Relaxed structures from a DFT study of a vacancy of Hf in HfSiO4 (I41/amd)

They can include metastable forms and reference structures, such as a clean host or a free molecule. Learned potentials proposed many of the starting structures, and made any amorphous part.

A periodic cell (Hf29O120Si30, charge -4), relaxed in DD-r2SCAN (26.9% exact exchange):
179
Lattice="9.8282 3.2761 8.9057 3.2761 -9.8282 -8.9057 -3.2761 9.8282 -8.9057" pbc="T T T"
O -0.002 1.23 -15.947
Si -0.005 0.046 -14.86
O 1.197 -3.266 -14.425
O 1.204 0.029 -13.794
Hf 3.274 -0.015 -13.354
Si -0.007 3.261 -13.366
O 3.276 -2.069 -12.99
O 3.299 2.07 -12.93
O 0 2.068 -12.268
O -0.01 4.473 -12.291
Si 3.275 -3.276 -11.868
Hf 0.005 -0.009 -11.88
Si 3.277 3.284 -11.872
O 2.07 0.006 -11.485
O 4.481 -0.001 -11.48
O -2.068 6.554 -11.438
O 1.938 -3.272 -11.055
O 2.06 3.315 -10.819
O 4.492 3.321 -10.816
Si 3.276 -6.565 -10.388
Si 3.275 0.012 -10.388
Hf -0.008 3.275 -10.403
Hf 6.552 3.276 -10.394
O 6.578 -1.183 -9.991
O 0.002 1.219 -9.961
O 6.542 1.218 -9.969
O -0.008 5.343 -9.971
O 3.274 -7.861 -9.428
O 3.277 1.309 -9.428
O 3.28 -5.449 -9.285
O 3.271 -1.103 -9.285
O 3.277 5.346 -9.31
Hf 3.277 -9.818 -8.899
Si 6.554 0.003 -8.907
Hf 3.274 3.265 -8.899
Si -0.001 6.552 -8.905
O 1.103 -3.281 -8.525
O 5.448 -3.272 -8.525
O 1.203 3.282 -8.493
O 5.348 3.281 -8.488
O 7.755 3.271 -8.488
O 5.368 -6.579 -7.82
O 1.183 0.026 -7.82
O 5.371 0.026 -7.82
O 7.771 -0.003 -7.849
O 1.208 6.545 -7.84
O -1.209 6.559 -7.84
Hf 3.274 -6.424 -7.495
Hf 3.277 -0.129 -7.495
Si 6.564 -3.276 -7.422
Si -0.005 3.272 -7.428
Si 6.552 3.276 -7.419
Hf 3.276 6.545 -7.408
O 3.276 2.046 -7.041
O 9.823 2.082 -6.991
O 3.281 4.47 -6.991
O 3.271 -4.613 -6.756
O 3.28 -1.939 -6.756
O -0.02 2.071 -6.355
O 6.575 2.072 -6.35
O -0.003 4.485 -6.372
O 6.528 4.48 -6.35
O 0.002 8.619 -6.372
O 6.551 -4.481 -6.33
O 6.558 -2.071 -6.326
Si 3.28 3.23 -5.955
Hf 6.531 -6.547 -5.931
Si 3.275 -3.276 -5.942
Hf 0.02 -0.005 -5.931
Hf 6.542 -0.006 -5.931
Hf -0.001 6.552 -5.916
Hf 6.561 6.558 -5.931
O 4.508 -6.618 -5.475
O 8.62 0 -5.542
O 2.043 0.066 -5.475
O 4.523 0.068 -5.469
O 2.078 6.542 -5.519
O 8.58 6.484 -5.469
O 4.483 6.552 -5.542
O 8.622 -3.299 -4.881
O 2.071 3.247 -4.888
O 4.489 3.225 -4.884
O 8.614 3.327 -4.884
O 2.065 9.829 -4.869
O 2.068 -3.276 -4.821
O 4.483 -3.277 -4.821
Hf 6.536 -3.274 -4.456
Si 3.282 0.015 -4.46
Hf 6.552 3.276 -4.452
Si 9.813 0.006 -4.445
Hf 0.001 3.291 -4.449
Si 3.29 6.546 -4.445
O -0.001 5.344 -4.084
O 6.552 -5.342 -4.035
O 6.581 -1.205 -4.017
O -0.024 1.206 -4.024
O 6.603 1.213 -4.021
O 6.5 5.339 -4.021
O 6.523 7.757 -4.017
O 9.841 -5.344 -3.387
O 3.285 -1.197 -3.385
O 9.762 -1.233 -3.43
O 3.275 1.208 -3.362
O 9.759 1.248 -3.436
O 3.344 5.304 -3.436
O 3.341 7.785 -3.43
Hf 3.276 -3.276 -2.989
Hf 9.833 -3.255 -2.974
Si 6.598 0.004 -2.95
Hf 3.269 3.285 -2.974
Si 6.505 6.547 -2.95
Hf 3.271 9.807 -2.974
O 11.899 -3.275 -2.574
O 1.205 3.27 -2.579
O 5.347 3.253 -2.554
O 7.756 3.299 -2.554
O 5.343 -3.278 -2.533
O 7.756 -3.295 -2.55
O 5.347 9.847 -2.55
O 1.337 6.548 -2.149
O 1.215 -0.039 -1.914
O 5.357 0.005 -1.914
O 7.782 0.001 -1.864
O 7.746 6.547 -1.914
O 5.322 6.551 -1.864
Si 6.555 -3.281 -1.477
Hf 3.283 0 -1.497
Si 6.552 3.276 -1.486
Si 6.548 9.833 -1.477
Hf 9.956 0.002 -1.41
Hf 3.147 6.55 -1.41
O 9.837 -4.494 -1.063
O 3.283 -2.068 -1.065
O 9.801 -2.093 -1.085
O 3.273 2.057 -1.056
O 9.802 2.095 -1.084
O 3.301 4.457 -1.084
O 6.546 -2.073 -0.412
O 6.546 2.072 -0.417
O 6.557 4.479 -0.417
O 6.558 8.625 -0.412
O 6.55 11.034 -0.405
Si 9.826 -3.279 -0.001
Hf 6.562 -0.002 -0.005
Si 3.279 3.274 0.002
Si 9.825 3.278 0.002
Hf 6.541 6.554 -0.005
O 2.072 -0.006 0.413
O 4.481 0.002 0.405
O 8.622 6.55 0.405
O 8.519 0.002 0.523
O 4.585 6.55 0.523
O 8.608 -3.274 1.057
O 11.009 -3.302 1.085
O 4.494 3.285 1.064
O 8.609 3.267 1.064
Si 3.28 0.004 1.478
Si 9.815 -0.001 1.484
Hf 6.552 3.276 1.489
Hf 6.551 9.835 1.498
O 6.513 -1.215 1.914
O 6.507 1.216 1.911
O 6.596 5.336 1.911
O 6.59 7.767 1.914
O 9.821 -1.205 2.58
O 3.295 1.205 2.551
O 9.829 1.205 2.575
Si 6.544 0.002 2.967
Si 6.559 6.55 2.967
O 5.343 3.289 3.388
O 7.76 3.263 3.388
O 7.757 0.023 4.025
O 7.762 6.551 4.036
Hf 9.843 -0.002 4.45
Si 6.552 3.276 4.453
O 9.827 2.065 4.87
O 6.539 2.068 5.519
Si 9.826 3.268 5.939
O 8.611 3.231 6.995

A periodic cell (Hf29O120Si30), relaxed in r2SCAN:
179
Lattice="9.8719 3.2906 8.956 3.2906 -9.8719 -8.956 -3.2906 9.8719 -8.956" pbc="T T T"
O -0.002 1.157 -16.019
O 1.227 -3.356 -14.517
O 1.219 -0.021 -13.843
Hf 3.287 -0.018 -13.388
Si 0 3.235 -13.393
O 3.322 2.061 -13.003
O 3.18 -2.134 -12.914
O -0.035 4.487 -12.366
O 0.011 2.045 -12.302
Si 3.46 -3.397 -11.93
Hf 0.011 -0.033 -11.911
Si 3.306 3.282 -11.936
O -2.062 6.584 -11.556
O 2.082 0.027 -11.513
O 4.507 -0.012 -11.521
O 4.714 -3.255 -10.997
O 2.235 -3.94 -10.862
O 2.083 3.311 -10.873
O 4.519 3.312 -10.859
Si 3.196 -6.432 -10.588
Hf 6.584 3.29 -10.454
Si 3.297 0.001 -10.421
Hf 0.012 3.28 -10.447
O 6.583 -1.204 -10.055
O -0.002 1.213 -10.009
O 6.615 1.221 -10.03
O -0.004 5.368 -10.036
O 2.889 -4.896 -9.934
O 3.322 1.283 -9.404
O 3.288 5.375 -9.352
O 3.271 -7.45 -9.342
O 3.258 -1.122 -9.298
Si 6.608 -0.002 -8.959
Hf 3.299 3.302 -8.951
Si 0 6.58 -8.957
O 1.117 -3.26 -8.604
O 1.198 3.291 -8.561
O 5.385 3.298 -8.537
O 7.818 3.302 -8.541
O 4.875 -2.891 -7.983
O 5.332 -6.532 -7.871
O 1.2 0.003 -7.865
O 5.414 0.03 -7.864
O 7.824 -0.008 -7.881
O -1.217 6.574 -7.883
O 1.211 6.581 -7.875
Hf 3.325 -0.018 -7.564
Si -0.015 3.28 -7.492
Si 6.599 3.3 -7.463
Hf 3.296 6.585 -7.466
Hf 3.273 -6.646 -7.345
Si 6.413 -3.194 -7.331
O 3.923 -2.239 -7.051
O 3.296 2.058 -7.075
O 9.884 2.05 -7.055
O 3.29 4.497 -7.04
O 3.251 -4.727 -6.909
O 6.499 -4.479 -6.355
O 0.002 2.062 -6.422
O 6.615 2.09 -6.383
O -0.005 4.497 -6.428
O 6.595 4.509 -6.382
O -0.011 8.647 -6.352
O 6.669 -2.034 -6.254
Hf 6.577 -6.577 -5.964
Si 3.382 -3.465 -5.983
Hf 0.018 -0.023 -5.987
Si 9.878 3.247 -5.96
Si 3.304 3.261 -5.987
Hf 0.005 6.565 -5.968
Hf 6.588 6.588 -5.977
Hf 6.604 0.036 -5.932
O 2.129 -0.14 -5.613
O 4.525 6.577 -5.604
O 4.517 -6.693 -5.494
O 4.548 0.007 -5.538
O 8.685 0.043 -5.514
O 8.645 6.442 -5.492
O 2.088 6.609 -5.546
O 2.121 -3.182 -4.998
O 8.646 -3.332 -4.876
O 8.671 3.249 -4.876
O 2.086 3.257 -4.917
O 4.517 3.252 -4.909
O 2.074 9.848 -4.876
O 4.526 -3.41 -4.824
Hf -0.005 3.266 -4.559
Si 3.312 -0.029 -4.497
Hf 6.583 3.299 -4.472
Si 3.335 6.582 -4.513
Hf 6.587 -3.288 -4.411
Si 9.911 -0.027 -4.448
O 6.599 -5.381 -4.06
O 0.066 1.2 -4.109
O 0.125 5.33 -4.134
O 6.609 7.8 -4.064
O 6.593 -1.209 -3.992
O 6.604 1.227 -4.038
O 6.557 5.366 -4.045
O 3.391 5.35 -3.462
O 3.419 7.809 -3.458
O 9.864 -5.378 -3.41
O 9.862 -1.259 -3.407
O 3.321 -1.219 -3.386
O 3.258 1.2 -3.424
O 10.025 1.157 -3.335
Hf 3.3 -3.292 -2.988
Hf 9.846 -3.308 -3.006
Si 0.019 0.022 -2.996
Hf 3.273 3.28 -3.004
Si 6.611 6.589 -2.986
Hf 3.296 9.876 -2.986
Si 6.602 0.021 -2.949
O 11.914 -3.393 -2.717
O 5.348 3.285 -2.567
O 7.787 3.293 -2.56
O 1.188 3.353 -2.611
O 5.381 9.882 -2.581
O 5.36 -3.287 -2.531
O 7.786 -3.313 -2.543
O 5.369 0.039 -1.89
O 7.81 0.023 -1.868
O 1.212 0.053 -1.89
O 5.411 6.6 -1.882
O 7.81 6.578 -1.898
Hf 3.34 6.599 -1.61
Si 6.577 -3.284 -1.465
Hf 3.3 0.009 -1.487
Si 6.564 3.296 -1.493
Si 6.597 9.884 -1.512
Hf 9.883 -0.033 -1.383
O 9.904 -4.524 -1.073
O 3.279 -2.07 -1.069
O 9.851 -2.117 -1.089
O 3.26 2.094 -1.079
O 9.845 2.08 -1.079
O 3.226 4.529 -1.093
O 6.574 -2.065 -0.404
O 6.56 2.093 -0.403
O 6.548 4.521 -0.427
O 6.59 8.67 -0.429
O 6.6 11.11 -0.437
Si 9.886 -3.31 0.004
Hf 0.006 0 -0.016
Hf 6.559 0.01 0.019
Si 3.249 3.321 -0.005
Si 9.865 3.281 0.01
Hf 6.565 6.586 -0.002
O 2.06 0.009 0.433
O 4.479 -0.01 0.43
O 4.137 6.6 0.379
O 8.617 6.576 0.415
O 8.582 -0.027 0.461
O 8.661 -3.305 1.063
O 11.086 -3.284 1.101
O 4.471 3.31 1.071
O 8.639 3.285 1.075
Si 3.275 -0.006 1.519
Si 9.865 -0.004 1.474
Hf 6.561 3.283 1.486
Hf 6.587 9.865 1.5
O 6.559 -1.217 1.922
O 6.539 1.218 1.922
O 6.488 5.374 1.866
O 6.476 7.779 1.876
O 9.88 -1.211 2.577
O 3.282 1.214 2.583
O 9.839 1.209 2.57
Si 6.572 -0.002 2.994
Si 6.53 6.57 2.964
O 5.364 3.289 3.393
O 7.796 3.304 3.392
O 7.784 6.576 3.973
O 7.802 0.024 4.052
Hf 9.884 0.01 4.445
Si 6.583 3.285 4.468
O 9.883 2.077 4.909
O 6.592 2.075 5.55
O 8.681 3.358 7.047

A periodic cell (Hf29O120Si30, charge -2), relaxed in r2SCAN:
179
Lattice="9.8719 3.2906 8.956 3.2906 -9.8719 -8.956 -3.2906 9.8719 -8.956" pbc="T T T"
O 0.007 1.199 -16.043
Si 0.001 0.018 -14.937
O 1.216 -3.312 -14.503
O 1.215 0.01 -13.859
Hf 3.288 -0.021 -13.418
Si -0.005 3.253 -13.442
O 3.339 -2.085 -13.031
O 3.321 2.068 -13.002
O -0.038 4.499 -12.383
O 0.008 2.072 -12.318
Si 3.321 -3.297 -11.897
Si 3.302 3.288 -11.937
O 2.077 0.005 -11.529
O 4.501 0.001 -11.522
O -2.069 6.574 -11.546
O 1.965 -3.294 -11.094
O 4.632 -3.29 -10.983
O 2.077 3.321 -10.872
O 4.514 3.314 -10.859
Hf 0 3.284 -10.463
Hf 6.59 3.292 -10.455
Si 3.296 -6.606 -10.449
Si 3.286 0.002 -10.429
O 6.553 -1.211 -10.063
O -0.001 1.233 -10.008
O 6.593 1.213 -10.04
O -0.011 5.362 -10.033
O 3.29 -7.912 -9.475
O 3.296 1.291 -9.415
O 3.297 5.376 -9.353
O 3.305 -5.491 -9.327
O 3.274 -1.103 -9.288
Si 6.593 -0.009 -8.969
Hf 3.288 3.307 -8.953
Hf -3.283 9.856 -8.96
Si -0.002 6.572 -8.946
O 1.139 -3.26 -8.559
O 1.19 3.304 -8.547
O 5.368 3.29 -8.537
O 7.795 3.278 -8.546
O 4.844 -2.894 -7.966
O 5.389 -6.613 -7.869
O 1.198 0.016 -7.864
O 5.406 0.035 -7.866
O 7.814 -0.021 -7.9
O -1.221 6.564 -7.879
O 1.214 6.569 -7.877
Hf 3.286 -6.553 -7.557
Hf 3.317 -0.013 -7.564
Si -0.021 3.289 -7.467
Si 6.585 3.295 -7.467
Hf 3.297 6.59 -7.461
Si 6.386 -3.201 -7.327
O 3.284 2.059 -7.071
O 3.9 -2.23 -7.036
O 9.871 2.066 -7.034
O 3.297 4.495 -7.043
O 3.252 -4.74 -6.773
O 6.483 -4.483 -6.352
O -0.003 2.072 -6.396
O 6.607 2.086 -6.385
O -0.011 4.504 -6.395
O 6.559 4.502 -6.385
O -0.002 8.649 -6.392
O 6.658 -2.039 -6.257
Hf 6.555 -6.587 -5.966
Hf 0.012 -0.013 -5.976
Si 3.297 3.266 -5.985
Hf 6.612 6.583 -5.978
Si 3.381 -3.44 -5.94
Hf 6.603 0.032 -5.938
Hf 0.006 6.578 -5.935
O 2.126 -0.138 -5.605
O 8.671 0.012 -5.566
O 2.098 6.568 -5.567
O 4.528 6.584 -5.595
O 4.537 -6.682 -5.502
O 4.545 0.008 -5.54
O 8.62 6.451 -5.501
O 2.121 -3.14 -4.96
O 8.653 -3.339 -4.876
O 4.511 3.247 -4.909
O 2.08 3.275 -4.915
O 8.654 3.327 -4.905
O 2.08 9.87 -4.879
O 4.537 -3.358 -4.797
Si 3.314 -0.033 -4.495
Si 9.872 0 -4.46
Hf 0 3.304 -4.48
Hf 6.586 3.303 -4.477
Si 3.327 6.574 -4.517
Hf 6.603 -3.284 -4.403
O 6.6 -5.369 -4.05
O 0.037 1.196 -4.077
O 0.054 5.364 -4.076
O 6.608 -1.201 -3.998
O 6.619 1.23 -4.046
O 6.532 5.365 -4.04
O 6.591 7.8 -4.047
O 3.375 5.347 -3.46
O 3.374 7.802 -3.459
O 9.883 -5.366 -3.401
O 3.343 -1.221 -3.385
O 9.812 -1.25 -3.444
O 3.259 1.197 -3.43
O 9.823 1.246 -3.44
Hf 3.304 -3.292 -2.975
Hf 9.891 -3.272 -2.982
Si 0.014 -0.014 -2.992
Hf 3.273 3.272 -3.003
Hf 9.873 3.273 -2.981
Si 6.578 6.585 -2.975
Hf 3.282 9.878 -2.992
Si 6.629 0.026 -2.945
O 11.96 -3.308 -2.605
O 1.214 3.268 -2.601
O 5.353 3.279 -2.567
O 7.784 3.323 -2.567
O 5.37 9.873 -2.577
O 5.373 -3.29 -2.522
O 7.804 -3.303 -2.539
O 1.234 -0.054 -1.927
O 5.378 0.04 -1.907
O 7.823 0.028 -1.859
O 5.376 6.592 -1.873
O 7.789 6.573 -1.894
Hf 3.256 6.584 -1.619
Si 6.593 -3.281 -1.463
Hf 3.304 -0.003 -1.493
Si 6.569 3.302 -1.495
Si 6.587 9.861 -1.508
Hf 10.013 0.005 -1.41
O 9.885 -4.519 -1.075
O 3.293 -2.083 -1.066
O 9.873 -2.098 -1.091
O 3.293 2.08 -1.087
O 9.841 2.105 -1.087
O 3.243 4.511 -1.103
O 6.575 -2.066 -0.4
O 6.575 2.102 -0.405
O 6.552 4.525 -0.425
O 6.578 8.64 -0.432
O 6.596 11.063 -0.42
Si 9.874 -3.297 -0.006
Hf 6.596 0.014 0.002
Si 3.284 3.306 -0.014
Si 9.865 3.295 0.006
Hf 6.557 6.584 0.004
O 2.084 -0.011 0.414
O 4.503 0.001 0.413
O 4.093 6.592 0.372
O 8.615 6.583 0.427
O 8.567 -0.02 0.515
O 8.649 -3.281 1.056
O 11.063 -3.339 1.09
O 4.505 3.323 1.059
O 8.643 3.3 1.077
Si 3.295 -0.003 1.495
Si 9.864 -0.002 1.485
Hf 6.567 3.286 1.494
Hf 6.583 9.879 1.503
O 6.543 -1.218 1.93
O 6.54 1.228 1.926
O 6.509 5.38 1.88
O 6.497 7.781 1.89
O 9.893 -1.21 2.596
O 3.312 1.208 2.574
O 9.84 1.215 2.579
Si 6.574 0.005 2.989
Si 6.548 6.575 2.983
O 5.361 3.309 3.398
O 7.791 3.306 3.397
O 7.792 6.577 4.02
O 7.8 0.018 4.053
Hf 9.885 0.005 4.447
Si 6.577 3.3 4.473
O 9.875 2.068 4.882
O 6.57 2.078 5.543
O 8.658 3.248 7.021

A periodic cell (Hf29O120Si30, charge -4), relaxed in r2SCAN:
179
Lattice="9.8719 3.2906 8.956 3.2906 -9.8719 -8.956 -3.2906 9.8719 -8.956" pbc="T T T"
O -0.002 1.238 -16.039
Si -0.005 0.047 -14.945
O 1.205 -3.281 -14.508
O 1.212 0.03 -13.869
Hf 3.288 -0.015 -13.43
Si -0.007 3.276 -13.441
O 3.29 -2.076 -13.063
O 3.313 2.077 -13.004
O -0.011 4.496 -12.359
O 0 2.076 -12.336
Si 3.29 -3.291 -11.935
Hf 0.005 -0.01 -11.948
Si 3.292 3.299 -11.939
O 2.078 0.004 -11.55
O 4.502 -0.004 -11.546
O -2.075 6.584 -11.506
O 1.948 -3.286 -11.109
O 2.067 3.33 -10.879
O 4.514 3.336 -10.876
Hf -0.008 3.29 -10.461
Hf 6.581 3.291 -10.453
Si 3.291 -6.593 -10.446
Si 3.289 0.011 -10.446
O 6.606 -1.191 -10.049
O 0.003 1.227 -10.02
O 6.57 1.225 -10.027
O -0.008 5.365 -10.029
O 3.289 -7.899 -9.48
O 3.291 1.317 -9.48
O 3.292 5.368 -9.361
O 3.295 -5.467 -9.335
O 3.285 -1.114 -9.335
Si 6.583 0.003 -8.957
Si -0.001 6.581 -8.956
Hf 3.292 -9.861 -8.949
Hf 3.288 3.28 -8.949
O 1.113 -3.295 -8.576
O 5.467 -3.286 -8.576
O 1.21 3.297 -8.542
O 5.37 3.296 -8.538
O 7.792 3.285 -8.538
O 5.39 -6.607 -7.862
O 1.19 0.026 -7.862
O 5.392 0.025 -7.863
O 7.808 -0.003 -7.892
O -1.216 6.589 -7.882
O 1.215 6.574 -7.882
Hf 3.288 -6.45 -7.538
Si 6.592 -3.29 -7.466
Hf 3.292 -0.131 -7.538
Si -0.005 3.287 -7.469
Si 6.581 3.29 -7.461
Hf 3.291 6.574 -7.45
O 3.291 2.052 -7.083
O 9.866 2.089 -7.032
O 3.295 4.492 -7.032
O 3.286 -4.633 -6.803
O 3.294 -1.949 -6.803
O 6.577 -4.503 -6.366
O 6.585 -2.078 -6.361
O -0.02 2.078 -6.389
O 6.604 2.079 -6.385
O -0.003 4.507 -6.405
O 6.557 4.502 -6.385
O 0.002 8.656 -6.405
Hf 6.56 -6.576 -5.964
Si 3.29 -3.291 -5.976
Hf 0.021 -0.005 -5.964
Hf 6.571 -0.006 -5.964
Si 3.295 3.243 -5.989
Hf 6.59 6.587 -5.964
Hf -0.001 6.581 -5.95
O 8.656 -0.001 -5.576
O 2.085 6.571 -5.552
O 4.505 6.582 -5.576
O 4.53 -6.646 -5.507
O 2.05 0.065 -5.507
O 4.546 0.067 -5.501
O 8.616 6.514 -5.501
O 8.658 -3.314 -4.907
O 4.511 3.238 -4.909
O 2.078 3.261 -4.913
O 8.651 3.343 -4.909
O 2.072 9.873 -4.895
O 2.075 -3.29 -4.848
O 4.505 -3.291 -4.848
Hf 6.566 -3.289 -4.482
Si 3.296 0.015 -4.485
Si 9.856 0.006 -4.471
Hf 0.001 3.306 -4.474
Hf 6.581 3.291 -4.478
Si 3.305 6.575 -4.471
O 6.582 -5.363 -4.061
O -0.001 5.366 -4.107
O 6.611 -1.212 -4.042
O -0.024 1.214 -4.048
O 6.633 1.221 -4.046
O 6.529 5.36 -4.046
O 6.551 7.793 -4.042
O 9.804 1.255 -3.454
O 3.357 5.326 -3.454
O 9.885 -5.365 -3.405
O 3.3 -1.206 -3.403
O 9.806 -1.24 -3.448
O 3.289 1.215 -3.38
O 3.355 7.822 -3.448
Hf 3.29 -3.291 -3.005
Hf 9.877 -3.27 -2.991
Si 6.628 0.004 -2.966
Hf 3.284 3.3 -2.991
Si 6.533 6.577 -2.966
Hf 3.285 9.851 -2.991
O 5.364 -3.293 -2.55
O 7.793 -3.31 -2.566
O 11.95 -3.287 -2.59
O 1.212 3.287 -2.594
O 5.369 3.267 -2.571
O 7.793 3.314 -2.571
O 5.368 9.891 -2.566
O 1.341 6.577 -2.153
O 1.223 -0.04 -1.923
O 5.379 0.005 -1.924
O 7.819 0.001 -1.872
O 5.343 6.58 -1.872
O 7.783 6.576 -1.924
Si 6.584 -3.295 -1.486
Hf 3.297 0.001 -1.505
Si 6.581 3.291 -1.494
Si 6.577 9.876 -1.486
Hf 10.002 0.002 -1.417
Hf 3.159 6.579 -1.417
O 9.882 -4.516 -1.071
O 3.297 -2.075 -1.073
O 9.846 -2.1 -1.093
O 3.287 2.064 -1.063
O 9.846 2.102 -1.092
O 3.315 4.479 -1.092
O 6.574 -2.08 -0.413
O 6.575 2.08 -0.417
O 6.586 4.501 -0.417
O 6.587 8.661 -0.413
O 6.579 11.085 -0.405
Si 9.869 -3.294 -0.001
Hf 6.592 -0.002 -0.006
Si 3.293 3.288 0.002
Si 9.868 3.293 0.002
Hf 6.57 6.583 -0.006
O 2.079 -0.007 0.414
O 4.503 0.001 0.406
O 8.658 6.579 0.406
O 8.554 0.001 0.525
O 4.608 6.58 0.525
O 8.644 -3.288 1.064
O 11.06 -3.316 1.093
O 4.516 3.301 1.072
O 8.646 3.28 1.072
Si 3.295 0.004 1.487
Si 9.86 -0.001 1.49
Hf 6.581 3.291 1.498
Hf 6.58 9.879 1.506
O 6.541 -1.223 1.924
O 6.535 1.224 1.92
O 6.626 5.357 1.92
O 6.62 7.804 1.924
O 9.867 -1.213 2.595
O 3.309 1.212 2.567
O 9.875 1.212 2.59
Si 6.573 0.002 2.984
Si 6.589 6.579 2.984
O 5.365 3.304 3.405
O 7.797 3.277 3.405
O 7.794 0.023 4.049
O 7.799 6.58 4.061
Hf 9.886 -0.002 4.474
Si 6.581 3.291 4.478
O 9.87 2.072 4.895
O 6.567 2.075 5.551
Si 9.87 3.282 5.973
O 8.647 3.245 7.036
